Relaxed crystal structures

Sc2ZrTa2C4 (R-3m), relaxed in r2SCAN:
{"group": "R-3m", "cell": {"a": 3.227, "c": 39.932}, "sites": [["Zr", "3a", 0, 0, 0], ["Ta", "6c", 0, 0, 0.3996], ["Sc", "6c", 0, 0, 0.2037], ["C", "6c", 0, 0, 0.0984], ["C", "6c", 0, 0, 0.2983]]}

Zr11C8 (C2/m), relaxed in r2SCAN:
{"group": "C2/m", "cell": {"a": 17.304, "b": 3.337, "c": 11.414, "beta": 109.33}, "sites": [["Zr", "4i", 0.5007, 0, 0.2565], ["Zr", "2c", 0, 0, 0.5], ["Zr", "4i", 0.6726, 0, 0.0044], ["Zr", "4i", 0.1747, 0, 0.2606], ["Zr", "4i", 0.6651, 0, 0.4987], ["Zr", "4i", 0.1673, 0, 0.7444], ["C", "4i", 0.0794, 0, 0.3628], ["C", "4i", 0.5822, 0, 0.6292], ["C", "4i", 0.2463, 0, 0.1187], ["C", "4i", 0.7506, 0, 0.3741]]}

Sc4Zr3Ta4C8 (C2/m), relaxed in r2SCAN:
{"group": "C2/m", "cell": {"a": 16.993, "b": 3.22, "c": 11.211, "beta": 111.08}, "sites": [["Sc", "4i", 0.4969, 0, 0.2568], ["Zr", "2c", 0, 0, 0.5], ["Sc", "4i", 0.6722, 0, -0.0007], ["Zr", "4i", 0.1695, 0, 0.2587], ["Ta", "4i", 0.6659, 0, 0.4982], ["Ta", "4i", 0.1731, 0, 0.7407], ["C", "4i", 0.0822, 0, 0.3714], ["C", "4i", 0.5895, 0, 0.6284], ["C", "4i", 0.2487, 0, 0.1279], ["C", "4i", 0.7511, 0, 0.3784]]}

Y4Zr3Ta4C8 (C2/m), relaxed in r2SCAN:
{"group": "C2/m", "cell": {"a": 17.227, "b": 3.287, "c": 11.394, "beta": 108.6}, "sites": [["Y", "4i", 0.5026, 0, 0.2471], ["Zr", "2c", 0, 0, 0.5], ["Y", "4i", 0.6672, 0, 0.0096], ["Zr", "4i", 0.18, 0, 0.2738], ["Ta", "4i", 0.6647, 0, 0.4993], ["Ta", "4i", 0.1684, 0, 0.7357], ["C", "4i", 0.0881, 0, 0.3791], ["C", "4i", 0.5875, 0, 0.6247], ["C", "4i", 0.2567, 0, 0.1402], ["C", "4i", 0.7565, 0, 0.3843]]}

Y4Zr3Nb4C8 (C2/m), relaxed in r2SCAN:
{"group": "C2/m", "cell": {"a": 17.259, "b": 3.307, "c": 11.413, "beta": 108.46}, "sites": [["Y", "4i", 0.5035, 0, 0.2478], ["Zr", "2c", 0, 0, 0.5], ["Y", "4i", 0.6679, 0, 0.0108], ["Zr", "4i", 0.1808, 0, 0.2749], ["Nb", "4i", 0.665, 0, 0.4997], ["Nb", "4i", 0.168, 0, 0.7342], ["C", "4i", 0.0875, 0, 0.3779], ["C", "4i", 0.5863, 0, 0.6245], ["C", "4i", 0.2563, 0, 0.1393], ["C", "4i", 0.7562, 0, 0.3834]]}

Zr3Ta6C8 (P-31m), no spin, relaxed in r2SCAN:
{"group": "P-31m", "cell": {"a": 5.545, "c": 7.883}, "sites": [["Zr", "1a", 0, 0, 0], ["Zr", "2c", "1/3", "2/3", 0], ["Ta", "6k", 0.6449, 0, 0.335], ["C", "6k", 0.3319, 0, 0.1814], ["C", "2d", "1/3", "2/3", 0.5]]}

Y4Zr3Ta4C8 (C2/m), relaxed in r2SCAN:
{"group": "C2/m", "cell": {"a": 17.104, "b": 3.298, "c": 11.268, "beta": 106.09}, "sites": [["Y", "4i", 0.5102, 0, 0.2349], ["Zr", "2c", 0, 0, 0.5], ["Y", "4i", 0.6676, 0, 0.0186], ["Ta", "4i", 0.1857, 0, 0.2754], ["Zr", "4i", 0.6641, 0, 0.4972], ["Ta", "4i", 0.1633, 0, 0.7392], ["C", "4i", 0.0903, 0, 0.3674], ["C", "4i", 0.5832, 0, 0.633], ["C", "4i", 0.259, 0, 0.141], ["C", "4i", 0.7554, 0, 0.3733]]}

Ca4Zr3W4C8 (C2/m), relaxed in r2SCAN:
{"group": "C2/m", "cell": {"a": 16.871, "b": 3.261, "c": 11.275, "beta": 105.49}, "sites": [["Ca", "4i", 0.51, 0, 0.2256], ["Zr", "2c", 0, 0, 0.5], ["Ca", "4i", 0.6694, 0, 0.0264], ["W", "4i", 0.1883, 0, 0.2811], ["Zr", "4i", 0.6652, 0, 0.4957], ["W", "4i", 0.1661, 0, 0.7325], ["C", "4i", 0.0953, 0, 0.3673], ["C", "4i", 0.5832, 0, 0.6313], ["C", "4i", 0.2701, 0, 0.1552], ["C", "4i", 0.7545, 0, 0.3745]]}

Sc4Zr3Ta4C8 (C2/m), relaxed in r2SCAN:
{"group": "C2/m", "cell": {"a": 16.886, "b": 3.232, "c": 11.031, "beta": 107.89}, "sites": [["Sc", "4i", 0.5054, 0, 0.2435], ["Zr", "2c", 0, 0, 0.5], ["Sc", "4i", 0.673, 0, 0.0105], ["Ta", "4i", 0.1787, 0, 0.263], ["Zr", "4i", 0.6647, 0, 0.4965], ["Ta", "4i", 0.1659, 0, 0.745], ["C", "4i", 0.0842, 0, 0.3587], ["C", "4i", 0.5841, 0, 0.637], ["C", "4i", 0.2528, 0, 0.1295], ["C", "4i", 0.752, 0, 0.3681]]}

Y4Zr5W2C8 (C2/m), relaxed in r2SCAN:
{"group": "C2/m", "cell": {"a": 17.107, "b": 3.345, "c": 11.196, "beta": 102.67}, "sites": [["Y", "4i", 0.5244, 0, 0.2412], ["Zr", "2c", 0, 0, 0.5], ["Y", "4i", 0.6692, 0, 0.0309], ["W", "4i", 0.1948, 0, 0.2827], ["Zr", "4i", 0.6654, 0, 0.5018], ["Zr", "4i", 0.1554, 0, 0.7438], ["C", "4i", 0.0971, 0, 0.3711], ["C", "4i", 0.575, 0, 0.6302], ["C", "4i", 0.2584, 0, 0.139], ["C", "4i", 0.756, 0, 0.3736]]}

Y2Sc2Zr3Ta4C8 (C2/m), relaxed in r2SCAN:
{"group": "C2/m", "cell": {"a": 17.15, "b": 3.265, "c": 10.947, "beta": 107.04}, "sites": [["Y", "4i", 0.5066, 0, 0.221], ["Zr", "2c", 0, 0, 0.5], ["Sc", "4i", 0.6768, 0, 0.0165], ["Ta", "4i", 0.1837, 0, 0.2661], ["Zr", "4i", 0.6637, 0, 0.4951], ["Ta", "4i", 0.1639, 0, 0.7437], ["C", "4i", 0.0882, 0, 0.3595], ["C", "4i", 0.584, 0, 0.6363], ["C", "4i", 0.2561, 0, 0.1317], ["C", "4i", 0.7544, 0, 0.3704]]}

Sc4Zr5W2C8 (C2/m), relaxed in r2SCAN:
{"group": "C2/m", "cell": {"a": 16.825, "b": 3.283, "c": 10.937, "beta": 102.6}, "sites": [["Sc", "4i", 0.5258, 0, 0.2501], ["Zr", "2c", 0, 0, 0.5], ["Sc", "4i", 0.6762, 0, 0.031], ["W", "4i", 0.1927, 0, 0.275], ["Zr", "4i", 0.6655, 0, 0.5033], ["Zr", "4i", 0.1533, 0, 0.7515], ["C", "4i", 0.0941, 0, 0.365], ["C", "4i", 0.5733, 0, 0.6353], ["C", "4i", 0.2566, 0, 0.1291], ["C", "4i", 0.7564, 0, 0.3701]]}

Y4Zr5W2C8 (C2/m), relaxed in r2SCAN:
{"group": "C2/m", "cell": {"a": 17.846, "b": 3.349, "c": 9.791, "beta": 95.43}, "sites": [["Y", "4i", 0.9628, 0, 0.7728], ["Y", "4i", 0.6052, 0, 0.9651], ["Zr", "4i", 0.3188, 0, 0.5845], ["Zr", "4i", 0.8606, 0, 0.3162], ["Zr", "2d", 0, 0.5, 0.5], ["W", "4i", 0.2391, 0, 0.1361], ["C", "4i", 0.2685, 0, 0.3525], ["C", "4i", 0.9067, 0, 0.5456], ["C", "4i", 0.5512, 0, 0.7284], ["C", "4i", 0.194, 0, 0.9107]]}

Zr11C8 (C2/m), no spin, relaxed in r2SCAN:
{"group": "C2/m", "cell": {"a": 17.37, "b": 3.344, "c": 9.947, "beta": 93.53}, "sites": [["Zr", "4i", 0.959, 0, 0.7622], ["Zr", "4i", 0.5951, 0, 0.948], ["Zr", "4i", 0.3167, 0, 0.5834], ["Zr", "4i", 0.8628, 0, 0.3191], ["Zr", "2d", 0, 0.5, 0.5], ["Zr", "4i", 0.2341, 0, 0.1355], ["C", "4i", 0.2729, 0, 0.3657], ["C", "4i", 0.9095, 0, 0.5509], ["C", "4i", 0.5429, 0, 0.7319], ["C", "4i", 0.1806, 0, 0.9112]]}

Y4Zr5W2C8 (P2/m), relaxed in r2SCAN:
{"group": "P2/m", "cell": {"a": 8.216, "b": 3.335, "c": 11.231, "beta": 97.18}, "sites": [["Y", "2n", 0.0538, 0.5, 0.7663], ["Y", "2n", 0.2973, 0.5, 0.0438], ["W", "2m", 0.4037, 0, 0.8178], ["Zr", "2n", 0.3463, 0.5, 0.5823], ["Zr", "2m", 0.3119, 0, 0.3361], ["Zr", "1c", 0, 0, 0.5], ["C", "2m", 0.2056, 0, 0.6758], ["C", "2n", 0.1535, 0.5, 0.4087], ["C", "1d", 0.5, 0, 0], ["C", "2n", 0.5314, 0.5, 0.7597], ["C", "1g", 0.5, 0, 0.5]]}

Zr11C8 (P2/m), relaxed in r2SCAN:
{"group": "P2/m", "cell": {"a": 8.152, "b": 3.332, "c": 11.458, "beta": 90.4}, "sites": [["Zr", "2n", 0.0039, 0.5, 0.7424], ["Zr", "2n", 0.3413, 0.5, 0.0796], ["Zr", "2m", 0.3526, 0, 0.8261], ["Zr", "2n", 0.3341, 0.5, 0.583], ["Zr", "2m", 0.335, 0, 0.3409], ["Zr", "1c", 0, 0, 0.5], ["C", "2m", 0.16, 0, 0.6755], ["C", "2n", 0.1632, 0.5, 0.4125], ["C", "1d", 0.5, 0, 0], ["C", "2n", 0.5046, 0.5, 0.7535], ["C", "1g", 0.5, 0, 0.5]]}
